Relaxed surfaces of In3NiCu (P3m1)

Miller indices refer to the conventional cell with roughly a = 4.4 Å, c = 5.3 Å. A slab's termination, or an adsorbate's site, needn't be the most stable one. Unless it was free, the lattice is the bulk crystal's, which may come from another functional.

A (11-20) slab (4 Cu, 12 In and 4 Ni atoms), relaxed in RPBE:
20
Lattice="5.4293 0 0 0 7.9285 0 0 0 21.2063" pbc="T T F"
In 1.891 6.73 6.824
In 3.464 1.438 6.986
In 0.279 3.967 7.013
Cu 4.643 6.641 7.175
Ni 0.696 1.348 7.332
In 3.386 5.26 9.269
In 0.088 7.843 9.433
In 1.946 2.554 9.485
Cu 4.668 2.646 9.467
Ni 0.656 5.179 9.544
Ni 0.656 1.215 11.663
In 1.946 6.519 11.722
Cu 4.668 6.61 11.74
In 0.088 3.879 11.774
In 3.386 1.296 11.937
Ni 0.696 5.312 13.874
Cu 4.643 2.676 14.031
In 0.279 0.003 14.194
In 3.464 5.402 14.22
In 1.891 2.765 14.382

A (11-20) slab with H added as an adsorbate (8 Cu, 1 H, 24 In and 8 Ni atoms), relaxed in RPBE with the first 20 atoms held:
41
Lattice="5.4293 7.9285 0 -5.4293 7.9285 0 0 0 21.2063" pbc="T T F"
In -3.538 6.73 5.574
In 1.891 6.73 5.574
In -1.965 9.367 5.736
In 3.464 9.367 5.736
In 0.279 3.967 5.763
In 0.279 11.895 5.763
Cu -0.786 6.641 5.925
Cu -0.786 14.569 5.925
Ni 0.696 1.348 6.082
Ni 0.696 9.277 6.082
In -2.043 5.26 8.019
In 3.386 5.26 8.019
Cu -0.762 2.646 8.217
In -5.342 7.843 8.183
In 0.088 7.843 8.183
In -3.483 10.483 8.235
In 1.946 10.483 8.235
Cu -0.762 10.575 8.217
Ni 0.656 5.179 8.294
Ni 0.656 13.108 8.294
In -3.522 6.527 10.438
Ni 0.68 9.147 10.443
Ni 0.672 1.224 10.455
In 0.077 3.872 10.499
In 1.929 6.49 10.525
Cu -0.777 6.56 10.481
In 0.087 11.817 10.522
Cu -0.787 14.546 10.531
In -1.99 9.165 10.584
In 3.397 9.222 10.73
Ni 0.659 13.242 12.638
Ni 0.565 5.181 12.725
Cu -0.707 10.521 12.734
Cu -0.721 2.716 12.828
In 3.43 5.317 13.021
In -2.075 5.609 13.017
In -5.195 7.901 13.015
In 0.303 7.89 12.98
In -3.432 10.495 13.015
In 1.94 10.736 13.128
H -0.079 4.086 13.71

A (11-20) slab with CO added as an adsorbate (1 C, 8 Cu, 24 In, 8 Ni and 1 O atoms), relaxed in RPBE with the first 20 atoms held:
42
Lattice="5.4293 7.9285 0 -5.4293 7.9285 0 0 0 21.2063" pbc="T T F"
In -3.538 6.73 5.574
In 1.891 6.73 5.574
In -1.965 9.367 5.736
In 3.464 9.367 5.736
In 0.279 3.967 5.763
In 0.279 11.895 5.763
Cu -0.786 6.641 5.925
Cu -0.786 14.569 5.925
Ni 0.696 1.348 6.082
Ni 0.696 9.277 6.082
In -2.043 5.26 8.019
In 3.386 5.26 8.019
Cu -0.762 2.646 8.217
In -5.342 7.843 8.183
In 0.088 7.843 8.183
In -3.483 10.483 8.235
In 1.946 10.483 8.235
Cu -0.762 10.575 8.217
Ni 0.656 5.179 8.294
Ni 0.656 13.108 8.294
Ni 0.665 1.212 10.444
Ni 0.677 9.146 10.372
In -3.509 6.542 10.451
In 1.933 6.493 10.507
Cu -0.774 6.597 10.518
In 0.145 11.793 10.519
Cu -0.778 14.515 10.464
In 0.126 3.912 10.577
In -2.014 9.222 10.626
In 3.387 9.205 10.664
Cu -0.778 2.559 12.73
Ni 0.706 13.181 12.65
Cu -0.775 10.618 12.78
In 3.5 5.311 12.91
In -2.026 5.359 12.873
In 0.242 7.993 12.871
Ni 0.667 5.285 12.977
In -5.191 7.842 12.993
In -3.516 10.524 13.075
In 1.909 10.642 13.177
C 0.696 5.286 14.752
O 0.717 5.286 15.915

A (11-20) slab (8 Cu, 24 In and 8 Ni atoms), relaxed in RPBE with the first 20 atoms held:
40
Lattice="5.4293 7.9285 0 -5.4293 7.9285 0 0 0 21.2063" pbc="T T F"
In -3.538 6.73 5.574
In 1.891 6.73 5.574
In -1.965 9.367 5.736
In 3.464 9.367 5.736
In 0.279 3.967 5.763
In 0.279 11.895 5.763
Cu -0.786 6.641 5.925
Cu -0.786 14.569 5.925
Ni 0.696 1.348 6.082
Ni 0.696 9.277 6.082
In -2.043 5.26 8.019
In 3.386 5.26 8.019
Cu -0.762 2.646 8.217
In -5.342 7.843 8.183
In 0.088 7.843 8.183
In -3.483 10.483 8.235
In 1.946 10.483 8.235
Cu -0.762 10.575 8.217
Ni 0.656 5.179 8.294
Ni 0.656 13.108 8.294
Ni 0.653 1.219 10.41
Ni 0.653 9.148 10.412
In 0.083 3.881 10.525
In -3.488 6.511 10.483
In 1.942 6.51 10.481
Cu -0.766 6.611 10.485
In 0.084 11.81 10.525
Cu -0.766 14.541 10.484
In -2.045 9.217 10.695
In 3.384 9.217 10.698
Ni 0.684 5.313 12.627
Ni 0.685 13.242 12.631
Cu -0.798 2.663 12.778
Cu -0.796 10.587 12.774
In -1.965 5.402 12.992
In 3.464 5.399 12.988
In -5.157 7.927 12.965
In 0.28 7.926 12.965
In 1.877 2.769 13.112
In 1.877 10.7 13.119
